Relaxed structures: amorphous Al72La19Hf9 oxynitride with 7% N

A learned potential made each cell by melting and quenching, and DFT then relaxed it at 0 K.

A cell of the glass, with its volume free (Al29Hf4La7N4O56), relaxed in r2SCAN+rVV10:
100
Lattice="10.7426 0 0 0 10.7426 0 0 0 10.7426" pbc="T T T"
O 4.474 9.137 0.17
Al 10.388 2.423 0.256
La 2.939 2.508 0.33
Al 0.778 7.499 0.256
Al 2.829 9.812 0.281
O 7.13 10.375 0.375
Al 5.984 3.463 0.476
O 6.847 7.575 0.562
O 4.697 1.117 0.689
N 7.208 4.814 0.832
Al 3.455 6.143 0.759
Hf 8.547 8.991 0.791
Al 8.089 1.1 1.046
O 9.991 7.415 1.143
O 0.962 1.749 1.154
O 1.975 6.821 1.429
O 9.158 2.554 1.531
O 9.442 10.628 1.494
Al 6.42 6.216 1.67
O 4.783 3.548 1.89
Al 8.418 4.074 1.986
O 4.659 6.43 2.029
O 2.742 9.995 2.072
La 5.402 10.392 2.137
O 7.207 1.078 2.63
O 9.226 5.424 2.823
O 8.305 8.397 2.774
Al 9.626 7.118 2.884
La 0.225 0.554 3.093
Al 1.82 6.538 3.173
O 6.656 6.328 3.445
O 7.511 3.75 3.47
Al 4.468 3.51 3.629
O 1.776 4.908 3.638
O 0.435 7.494 3.669
Al 2.935 9.297 3.698
Al 4.907 6.575 3.906
O 3.15 7.475 3.911
Al 7.185 2.137 3.999
O 3 2.447 4.074
Al 8.011 5.393 4.214
O 10.695 2.604 4.281
Al 1.543 3.414 4.445
N 4.364 10.188 4.358
O 5.501 2.313 4.537
Al 8.353 8.798 4.489
O 4.521 4.995 4.613
O 9.784 9.737 4.691
O 1.58 9.759 4.652
O 8.873 7.104 4.835
Al 0.326 8.633 5.095
O 7.159 9.725 5.301
O 5.223 7.634 5.405
Hf 4.012 1.169 5.543
O 8.047 1.731 5.466
Al 5.463 9.363 5.529
N 8.512 4.723 5.808
Hf 9.887 3.227 6.13
O 1.337 3.381 6.194
Al 9.425 6.268 6.497
Al 7.33 0.492 6.556
La 3.409 6.668 6.601
O 0.182 7.621 6.562
O 5.456 0.039 6.695
O 2.486 0.913 6.898
O 4.205 2.723 6.913
La 6.309 3.946 6.9
Al 2.499 2.808 7.422
O 10.425 4.969 7.446
O 9.641 1.976 7.641
O 8.337 7.082 7.627
O 8.409 10.238 7.629
O 2.487 8.666 7.741
O 5.112 5.67 7.752
O 6.977 1.663 7.945
O 2.762 4.826 7.938
Al 2.173 10.414 8.109
Al 0.768 8.205 8.229
O 0.411 10.058 8.19
Al 7.937 8.645 8.277
Al 9.791 0.377 8.388
O 7.886 4.085 8.668
O 6.244 8.75 8.765
O 1.693 2.733 8.992
Hf 0.987 4.779 9.001
Al 8.134 2.42 9.062
Al 4.146 5.021 9.142
La 5.5 0.424 9.362
N 0.565 6.751 9.356
O 2.988 0.199 9.593
O 9.016 8.613 9.657
O 4.953 3.579 9.771
La 8.709 5.871 9.755
O 9.39 1.3 9.939
O 4.48 6.556 10.105
Al 5.517 7.978 10.151
O 10.376 4.065 10.368
O 2.736 4.858 10.524
O 7.111 2.171 10.619
O 1.375 9.038 10.566

A cell of the glass, with its volume free (Al28Hf3La8N4O54), relaxed in r2SCAN+rVV10:
97
Lattice="10.7414 0 0 0 10.7414 0 0 0 10.7414" pbc="T T T"
O 8.03 7.696 0.795
O 6.6 9.666 0.796
Al 3.445 7.726 0.954
O 4.614 6.424 1.106
N 1.212 10.402 1.141
Al 8.722 6.115 1.203
N 4.015 0.921 1.277
O 0.882 4.473 1.263
O 8.975 2.249 1.426
Al 4.352 2.718 1.534
O 1.856 7.402 1.553
Hf 0.083 8.732 1.69
Al 5.278 10.4 1.685
La 0.354 2.056 1.792
O 6.05 2.972 1.755
O 7.652 5.019 1.945
O 3.903 9.162 1.953
Al 1.027 5.97 2.144
O 10.146 6.671 2.064
Al 7.661 8.943 2.058
Al 2.733 10.629 2.067
O 9.192 9.734 2.33
O 3.519 3.712 2.716
La 5.669 5.265 2.94
O 6.028 0.206 3.153
La 7.729 2.043 3.389
O 2.365 0.269 3.698
O 0.585 8.532 3.67
O 7.065 8.466 3.663
O 1.698 5.833 3.755
O 10.169 1.551 3.945
Al 2.546 4.283 4.054
La 2.84 8.337 4.349
O 4.642 6.858 4.397
La 9.97 10.068 4.707
O 7.302 5.753 4.767
O 7.924 0.391 5.019
N 1.228 3.497 5.009
Hf 6.143 10.174 5.023
O 9.165 3.793 5.109
Al 7.362 7.438 5.093
O 6.301 3.205 5.167
Al 10.473 2.615 5.343
Al 2.842 0.443 5.396
O 3.592 4.624 5.53
La 10.619 5.877 5.556
N 4.175 9.906 5.551
Al 7.607 4.305 5.724
O 3.484 2.008 5.937
O 8.947 7.738 5.858
Al 4.314 6.174 5.975
O 1.347 10.354 6.107
Al 5.17 2.401 6.314
O 6.684 8.62 6.306
Al 2.279 3.749 6.48
O 5.987 0.847 6.744
O 3.181 7.377 6.708
O 10.516 2.019 7.07
O 1.463 5.336 7.074
O 5.585 6.173 7.101
O 9.485 10.01 7.169
O 7.794 4.469 7.429
Al 8.221 8.695 7.352
Al 0.624 9.614 7.537
O 0.275 7.788 7.631
O 5.138 3.422 7.799
La 4.601 9.061 7.921
Al 9.435 0.911 7.959
Al 6.254 4.901 8.035
O 2.373 3.055 8.118
Al 6.599 0.632 8.394
Hf 2.126 6.879 8.403
O 2.014 9.241 8.626
O 7.183 9.716 8.608
Al 1.064 1.981 8.732
O 8.026 1.561 8.763
O 8.516 7.698 8.837
O 0.109 0.316 8.879
Al 3.798 3.747 8.938
O 3.534 5.45 9.058
Al 10.184 7.422 9.219
O 5.092 0.514 9.276
O 5.804 7.703 9.525
O 0.613 6.117 9.601
O 2.243 0.936 9.663
O 6.044 5 9.774
O 0.178 2.957 9.889
O 3.369 7.686 9.944
Al 7.249 8.484 10.025
Al 1.216 10.144 10.034
Al 4.85 6.327 10.057
Al 3.839 1.204 10.223
O 10.691 8.697 10.33
Al 0.125 4.616 10.395
O 4 2.975 10.485
O 9.198 5.168 10.546
La 7.634 3.387 10.659

A cell of the glass, with its volume free (Al29Hf4La7N4O56), relaxed in r2SCAN+rVV10:
100
Lattice="10.8983 0 0 0 10.8983 0 0 0 10.8983" pbc="T T T"
Al 2.269 2.078 0.085
O 3.536 5.551 0.072
O 10.869 5.794 0.431
Al 9.046 6.148 0.426
O 8.825 9.376 0.383
O 8.426 4.502 0.52
Hf 5.622 1.536 0.564
O 0.712 2.461 0.723
O 3.682 2.716 0.915
O 4.13 0.218 1.346
O 2.368 7.524 1.43
O 6.967 0.152 1.567
Al 3.479 6.202 1.704
O 5.078 6.922 1.943
Al 9.403 8.746 1.944
N 9.116 6.972 2.039
O 9.167 2.11 2.111
Al 8.602 3.892 2.139
Al 0.017 2.674 2.277
Al 10.656 6.002 2.283
O 5.836 2.369 2.362
O 10.276 4.306 2.646
La 5.182 9.313 2.596
Al 8.241 0.644 2.658
Al 1.583 8.271 2.8
O 0.059 9.12 2.789
O 3.297 5.145 3.133
O 8.76 9.939 3.097
La 3.632 1.837 3.302
O 7.475 4.2 3.419
O 0.956 6.633 3.418
O 1.262 2.489 3.453
O 2.674 9.434 3.512
Al 6.706 2.681 3.816
La 5.595 5.726 3.965
O 4.867 0.029 4.224
O 7.66 1.288 4.21
Al 10.174 9.863 4.342
Al 2.098 5.662 4.382
O 10.334 0.752 4.54
O 5.408 3.038 4.873
O 5.582 8.202 4.879
Al 2.242 10.111 5.077
O 2.121 0.969 5.442
Hf 0.537 2.352 5.373
O 1.232 4.486 5.381
O 3.015 6.727 5.374
Al 8.786 0.861 5.547
O 0.659 9.365 5.451
O 8.91 9.906 5.688
Al 5.078 10.068 5.749
O 9.442 2.558 6.041
O 5.529 5.679 6.215
O 3.427 9.474 6.229
Al 5.286 2.509 6.515
Al 5.904 7.482 6.495
O 4.97 0.78 6.769
Al 3.078 7.763 6.78
O 7.602 7.294 6.907
O 7.849 0.914 7.036
O 3.909 3.405 7.014
O 6.322 9.516 6.956
Al 8.197 9.064 7.117
Al 1.336 4.627 7.17
Al 0.404 9.073 7.212
O 1.026 2.875 7.311
Al 4.286 5.121 7.385
Al 8.466 2.599 7.598
O 4.581 7.473 7.712
O 1.638 7.94 7.71
N 9.779 8.34 7.832
La 2.744 1.343 7.896
O 6.457 2.639 7.855
O 2.651 5.537 7.879
Hf 9.041 6.266 7.965
O 0.002 5.408 8.095
O 1.047 10.5 8.081
Hf 6.417 0.32 8.312
N 8.25 4.418 8.402
O 9.473 1.933 8.864
O 5.144 4.991 8.943
O 7.845 9.669 8.956
Al 6.602 3.957 9.067
O 4.631 0.712 9.505
O 2.623 3.146 9.606
Al 9.393 8.774 9.626
Al 1.464 9.888 9.681
La 10.368 3.514 9.787
La 1.567 6.79 9.825
O 8.648 7.007 9.843
O 3.007 8.951 9.939
O 7.109 0.933 10.131
La 5.217 7.354 10.052
O 0.216 8.809 10.226
O 2.204 0.42 10.401
Al 4.07 3.968 10.356
O 5.785 3.338 10.527
Al 3.978 10.306 10.594
N 5.64 9.365 10.825
Al 7.315 10.178 10.84

A cell of the glass, with its volume free (Al28Hf3La8N4O54), relaxed in r2SCAN+rVV10:
97
Lattice="10.5491 0 0 0 10.5491 0 0 0 10.5491" pbc="T T T"
O 4.394 1.092 0.012
O 7.948 0.408 0.073
Al 8.445 2.427 0.224
Al 0.937 1.65 0.283
O 9.115 4.299 0.329
O 1.878 0.129 0.724
O 1.819 3.252 0.779
Al 6.225 7.712 0.834
Al 3.706 9.964 0.763
La 0.608 8.581 0.868
O 5.584 9.428 0.864
O 3.046 8.094 0.998
O 5.64 3.834 1.052
Al 3.55 6.444 1.428
Al 7.668 9.654 1.36
Al 9.445 5.2 1.8
O 10.12 6.811 1.821
O 0.24 1.492 2.037
O 8.213 2.399 2.011
N 5.314 6.469 1.952
O 9.361 9.758 2.073
Al 6.228 4.903 2.305
O 3.716 0.242 2.446
La 5.439 1.807 2.439
Al 1.553 3.898 2.422
O 7.203 8.129 2.435
O 2.486 5.479 2.499
Al 9.107 0.952 2.655
O 7.925 5.282 2.655
O 7.211 0.223 2.774
O 10.471 4.285 2.918
Hf 1.873 0.733 2.982
O 1.243 9.38 3.253
O 2.371 2.758 3.463
Al 5.822 7.417 3.49
O 5.96 3.886 3.74
La 9.208 7.852 3.771
Al 2.56 6.061 4.164
O 5.314 8.966 4.152
La 8.488 3.645 4.344
Al 6.586 10.168 4.315
O 9.287 1.347 4.418
O 4.162 6.712 4.445
O 1.317 7.112 4.746
O 5.723 1.026 4.845
O 6.717 6.837 4.935
Al 1.466 8.838 4.887
O 1.442 1.056 5.052
O 7.936 9.432 5.167
Al 2.098 2.854 5.321
O 2.424 4.742 5.273
O 9.405 6.072 5.428
Al 10.335 0.614 5.638
La 4.961 4.609 5.818
O 0.071 9.394 5.781
O 3.738 2.633 5.904
Hf 4.529 8.201 5.913
O 2.843 9.189 5.91
Al 7.851 6.301 6.168
Al 5.01 1.527 6.369
O 7.357 4.644 6.353
O 0.799 3.243 6.519
La 0.75 5.716 6.774
Al 7.508 9.137 6.82
O 5.772 9.424 6.871
O 6.214 2.572 7.076
O 10.279 0.962 7.39
N 4.544 6.732 7.405
N 7.698 7.448 7.639
O 4.19 0.84 7.79
Al 7.395 3.601 7.883
La 1.667 9.962 7.87
O 7.99 10.287 8.011
Al 0.215 2.577 8.142
O 9.19 3.816 8.057
O 1.783 7.562 8.127
Al 6.139 6.624 8.358
O 6.42 4.931 8.783
O 0.977 4.317 8.966
Al 9.206 0.317 9.137
Al 3.584 1.743 9.141
O 1.841 1.753 9.061
Hf 3.458 7.381 9.142
Al 8.845 7.894 9.125
O 9.87 6.495 9.18
La 5.951 10.351 9.213
O 3.981 3.475 9.292
O 10.074 9.273 9.294
Al 9.835 4.799 9.393
O 3.498 9.364 9.411
O 7.083 2.686 9.567
N 9.963 1.866 9.825
O 5.482 7.318 9.812
Al 5.679 3.749 9.887
Al 2.441 4.163 9.94
O 3.057 5.746 10.39
O 7.808 8.254 10.543

A cell of the glass, with its volume free (Al29Hf4La8N5O56), relaxed in r2SCAN+rVV10:
102
Lattice="10.7832 0 0 0 10.7832 0 0 0 10.7832" pbc="T T T"
O 8.177 4.919 0.191
O 2.923 6.343 0.225
La 4.098 4.273 0.33
O 0.11 6.111 0.339
Al 1.431 7.191 0.479
Al 6.875 6.2 0.617
Al 9.868 1.069 0.675
O 6.295 9.972 0.963
O 2.421 2.638 1.114
Al 8.819 3.541 1.108
O 7.692 2.186 1.336
O 10.137 8.672 1.255
Al 3.535 1.284 1.397
Hf 8.017 8.947 1.355
O 5.05 2.244 1.497
O 5.757 5.209 1.593
O 4.4 8.024 1.58
Al 5.038 9.611 2.119
O 7.27 7.074 2.24
O 1.658 7.693 2.185
O 10.439 1.271 2.307
O 9.657 4.167 2.534
O 3.704 10.722 2.496
Al 6.447 2.489 2.597
La 1.172 3.899 2.646
Al 3.257 7.202 2.762
Al 0.195 8.447 2.773
O 3.03 5.49 2.983
O 8.503 9.877 3.112
Al 6.578 5.605 3.226
O 7.212 3.921 3.311
O 5.905 9.593 3.644
O 0.673 9.74 3.868
O 6.139 1.417 3.965
Al 7.323 0.003 4.068
O 10.37 7.467 4.114
Hf 10.451 0.865 4.231
O 3.714 7.952 4.269
O 3.047 3.33 4.396
Hf 9.051 3.573 4.44
N 0.286 2.835 4.562
Al 3.661 4.991 4.608
N 5.371 5.654 4.647
N 8.596 1.55 4.721
La 3.16 10.154 4.664
O 7.777 6.188 4.889
Al 9.46 6.478 5.28
La 5.965 8.013 5.278
Al 0.149 8.753 5.39
Al 1.872 2.688 5.499
O 1.671 0.926 5.61
O 9.918 4.897 5.835
O 7.139 10.513 5.867
O 7.592 3.64 6.019
Al 6.555 5.078 5.988
O 2.624 5.603 6.001
Hf 6.745 1.775 6.068
O 1.757 8.605 6.074
O 10.386 10.281 6.159
O 9.855 7.713 6.499
O 4.454 9.649 6.585
O 4.724 1.728 6.713
Al 2.689 7.261 6.662
O 5.225 4.328 6.985
Al 0.934 0.31 7.123
O 2.424 3.159 7.131
O 4.401 7.256 7.355
Al 4.121 0.332 7.6
O 6.828 5.943 7.628
Al 4.144 3.193 7.713
Al 1.961 4.928 7.704
La 8.598 10.359 7.775
O 10.596 1.433 7.934
O 7.581 1.697 7.948
O 1.466 6.706 7.932
O 6.901 8.496 7.89
La 9.377 3.557 7.977
Al 10.622 7.356 8.057
Al 5.153 8.877 8.116
N 2.392 0.099 8.238
Al 5.035 5.746 8.15
O 0.631 4.182 8.61
O 5.46 10.588 8.634
O 3.509 4.881 8.662
O 9.342 6.242 8.67
Al 7.667 7.115 8.668
O 10.204 8.851 8.895
O 4.508 2.602 9.352
O 4.041 8.665 9.532
La 1.511 2.147 9.572
Al 2.729 9.911 9.793
O 5.477 6.289 9.967
La 6.2 1.139 10.276
O 1.524 8.747 10.432
Al 9.323 6.227 10.488
N 7.921 7.478 10.487
Al 10.618 9.514 10.488
O 0.518 0.344 10.647
O 3.543 0.363 10.724
O 9.872 2.699 10.712
Al 4.254 7.409 10.69
O 8.845 10.49 10.779

A cell of the glass, with its volume free (Al29Hf4La7N4O56), relaxed in r2SCAN+rVV10:
100
Lattice="10.7002 0 0 0 10.7002 0 0 0 10.7002" pbc="T T T"
O 3.289 2.516 0.315
Al 10.525 2.572 0.334
La 2.107 7.626 0.255
O 8.81 2.888 0.519
O 1.047 3.756 0.485
O 9.682 5.573 0.51
Al 7.841 1.386 0.62
La 2.306 0.393 0.691
Al 5.292 8.618 0.734
O 3.689 9.353 0.735
Al 4.981 2.543 0.922
Al 8.39 4.576 1.088
O 10.524 7.777 1.096
O 5.068 6.869 1.204
O 4.774 4.286 1.263
O 0.049 1.337 1.532
O 6.411 9.376 1.809
O 7.04 4.059 2.061
Al 10.426 6.207 2.091
O 4.795 1.323 2.176
O 7.585 0.985 2.308
O 1.404 5.731 2.274
Al 6.024 0.18 2.644
La 2.424 3.584 2.572
O 9.431 4.79 2.827
Hf 5.7 5.382 2.923
O 2.201 8.232 2.89
O 7.435 6.501 3.101
Al 0.197 0.746 3.172
O 1.924 1.161 3.242
O 3.722 5.393 3.339
Al 2.503 6.583 3.317
La 8.264 8.831 3.306
O 10.44 9.768 3.251
O 10.114 7.083 3.725
La 8.112 2.896 3.792
O 5.73 3.688 4.23
Al 8.784 5.934 4.2
O 6.294 10.131 4.241
Hf 0.914 8.603 4.444
O 10.022 1.513 4.485
O 2.857 2.982 4.783
O 5.359 6.681 4.899
Al 2.431 1.174 5.007
O 2.233 6.823 5.045
Al 4.547 2.823 5.165
O 1.668 10.258 5.245
O 4.266 0.941 5.349
O 8.597 4.648 5.43
O 8.134 7.218 5.437
O 8.869 9.733 5.611
Al 3.843 7.063 5.726
O 7.714 1.656 5.812
Al 9.254 0.724 5.88
Hf 5.45 10.091 5.971
Al 6.578 6.846 6.121
O 3.933 8.827 6.054
N 0.432 8.037 6.498
O 2.005 1.572 6.859
Hf 9.241 8.198 6.897
N 4.927 3.015 6.965
Al 6.631 2.161 7.063
O 3.75 5.888 7.059
O 6.22 8.302 7.141
Al 8.789 4.499 7.177
O 6.549 5.563 7.335
O 10.18 0.918 7.378
O 10.465 3.904 7.38
La 1.3 5.889 7.46
O 6.15 0.533 7.619
Al 4.973 4.769 7.622
La 1.995 9.718 7.598
Al 3.412 2.202 7.8
Al 0.589 2.383 7.808
O 7.657 3.253 8.048
O 8.86 6.172 7.959
O 9.041 9.477 8.435
O 2.232 3.4 8.489
Al 5.107 8.206 8.626
O 3.369 8.272 8.746
O 3.773 0.811 8.857
Al 7.349 6.273 9.049
Al 10.069 0.173 9.135
Al 5.462 0.468 9.301
O 5.096 4.219 9.316
O 0.533 7.001 9.26
O 5.628 6.723 9.397
O 0.117 1.839 9.485
Al 6.716 3.472 9.564
Al 7.806 9.347 9.724
O 0.891 10.053 9.683
N 5.952 9.442 9.77
O 8.168 7.625 10.026
Al 2.453 3.871 10.17
O 7.395 4.936 10.244
O 3.032 5.53 10.254
Al 9.847 7.065 10.324
O 8.636 0.124 10.38
N 6.256 1.867 10.387
Al 4.801 5.573 10.613
